Relaxed structures: P4/mmm MnIr(112) on Fm-3m CaS(100)

3 cells of MnIr(112) on 4 of CaS(100), with [1-10] along [011]; the film is strained by +4.2% and +1.6% in the plane and −3.2% along its normal. The learned potential PET-MAD placed the film on the substrate, for up to three pairs of terminations. DFT then relaxed up to 6 Å on each side of the interface, with the rest of the substrate held and the rest of the film rigid, and the same atoms of each slab alone.

The interface (28 Ca, 27 Ir, 27 Mn and 28 S atoms), relaxed in r2SCAN+rVV10:
110
Lattice="4.0193 0 0 0 16.0772 0 0 0 43.2" pbc="T T F"
S 2.013 2.008 6.851
Ca 0.003 4.017 6.933
S 2.013 6.027 6.851
Ca 0.003 8.036 6.933
S 2.013 10.046 6.851
Ca 0.003 12.055 6.933
S 2.013 14.066 6.851
Ca 0.003 16.074 6.933
S 0.001 -0.001 9.726
Ca 2.012 2.009 9.691
S 0.001 4.019 9.726
Ca 2.012 6.028 9.691
S 0.001 8.038 9.726
Ca 2.012 10.047 9.691
S 0.001 12.057 9.726
Ca 2.012 14.067 9.691
Ca 0 0 12.549
S 2.01 2.01 12.549
Ca 0 4.019 12.549
S 2.01 6.029 12.549
Ca 0 8.039 12.549
S 2.01 10.048 12.549
Ca 0 12.058 12.549
S 2.01 14.067 12.549
S 0 0 15.391
Ca 2.01 2.01 15.391
S 0 4.019 15.391
Ca 2.01 6.029 15.391
S 0 8.039 15.391
Ca 2.01 10.048 15.391
S 0 12.058 15.391
Ca 2.01 14.067 15.391
Ca 0 0 18.233
S 2.01 2.01 18.233
Ca 0 4.019 18.233
S 2.01 6.029 18.233
Ca 0 8.039 18.233
S 2.01 10.048 18.233
Ca 0 12.058 18.233
S 2.01 14.067 18.233
Ca 2.009 6.015 21.025
Ca 2.009 14.071 21.011
S 0 0.012 21.086
Ca 2.009 2.002 21.103
S 0 3.993 21.096
S 0 8.058 21.081
Ca 2.009 10.047 21.071
S 0 12.034 21.055
S 2.009 6.041 23.735
S 2.009 14.018 23.704
Ca 4.019 8.021 23.947
Ca 4.019 12.14 23.881
Ca 4.019 4.057 24.017
Ca 4.019 15.918 23.972
S 2.009 1.948 24.085
S 2.009 10.093 24.061
Mn 2.009 6.04 26.087
Ir 2.009 14.121 26.106
Mn 2.009 0.705 26.215
Ir 2.009 3.321 26.174
Ir 2.009 8.777 26.207
Mn 2.009 11.365 26.198
Ir 4.018 4.773 27.323
Mn 4.018 12.836 27.332
Ir 4.018 15.518 27.334
Mn 4.018 2.107 27.404
Mn 4.018 7.476 27.351
Ir 4.018 10.161 27.384
Ir 2.009 0.881 28.716
Mn 2.009 3.584 28.699
Ir 2.009 6.252 28.652
Mn 2.009 8.918 28.708
Ir 2.009 11.627 28.7
Mn 2.009 14.282 28.657
Mn 4.018 5.021 29.931
Mn 4.018 15.729 29.946
Ir 4.018 2.329 29.996
Ir 4.018 7.689 29.969
Mn 4.018 10.387 29.955
Ir 4.018 13.064 29.974
Mn 2.009 1.111 31.284
Ir 2.009 3.791 31.284
Mn 2.009 6.47 31.284
Ir 2.009 9.15 31.284
Mn 2.009 11.829 31.284
Ir 2.009 14.509 31.284
Mn 4.018 2.544 32.558
Ir 4.018 5.224 32.558
Mn 4.018 7.903 32.558
Ir 4.018 10.583 32.558
Mn 4.018 13.262 32.558
Ir 4.018 15.942 32.558
Ir 2.009 1.298 33.832
Mn 2.009 3.977 33.832
Ir 2.009 6.657 33.832
Mn 2.009 9.336 33.832
Ir 2.009 12.016 33.832
Mn 2.009 14.695 33.832
Mn 4.018 0.052 35.106
Ir 4.018 2.731 35.106
Mn 4.018 5.411 35.106
Ir 4.018 8.09 35.106
Mn 4.018 10.77 35.106
Ir 4.018 13.449 35.106
Mn 2.009 1.485 36.38
Ir 2.009 4.164 36.38
Mn 2.009 6.844 36.38
Ir 2.009 9.523 36.38
Mn 2.009 12.203 36.38
Ir 2.009 14.882 36.38

The strained slab of P4/mmm MnIr(112) alone (27 Ir and 27 Mn atoms), relaxed in r2SCAN+rVV10:
54
Lattice="4.0193 0 0 0 16.0772 0 0 0 24" pbc="T T F"
Mn 2.006 0.602 6.821
Mn 2.006 5.961 6.821
Mn 2.006 11.32 6.821
Ir 2.006 3.315 6.989
Ir 2.006 8.674 6.989
Ir 2.006 14.033 6.989
Mn 4.016 2.029 8.088
Ir 4.016 4.712 8.054
Mn 4.016 7.388 8.088
Ir 4.016 10.071 8.054
Mn 4.016 12.747 8.088
Ir 4.016 15.431 8.054
Ir 2.006 0.844 9.408
Mn 2.006 3.514 9.427
Ir 2.006 6.203 9.408
Mn 2.006 8.873 9.427
Ir 2.006 11.562 9.408
Mn 2.006 14.232 9.427
Ir 4.016 2.268 10.706
Mn 4.016 4.957 10.661
Ir 4.016 7.628 10.706
Mn 4.016 10.316 10.661
Ir 4.016 12.987 10.706
Mn 4.016 15.675 10.661
Mn 2.006 1.045 12
Ir 2.006 3.724 12
Mn 2.006 6.404 12
Ir 2.006 9.083 12
Mn 2.006 11.763 12
Ir 2.006 14.442 12
Mn 4.016 2.478 13.274
Ir 4.016 5.157 13.274
Mn 4.016 7.837 13.274
Ir 4.016 10.516 13.274
Mn 4.016 13.196 13.274
Ir 4.016 15.876 13.274
Ir 2.006 1.232 14.548
Mn 2.006 3.911 14.548
Ir 2.006 6.591 14.548
Mn 2.006 9.27 14.548
Ir 2.006 11.95 14.548
Mn 2.006 14.629 14.548
Ir 4.016 2.665 15.822
Mn 4.016 5.344 15.822
Ir 4.016 8.024 15.822
Mn 4.016 10.703 15.822
Ir 4.016 13.383 15.822
Mn 4.016 16.062 15.822
Mn 2.006 1.418 17.097
Ir 2.006 4.098 17.097
Mn 2.006 6.777 17.097
Ir 2.006 9.457 17.097
Mn 2.006 12.136 17.097
Ir 2.006 14.816 17.097
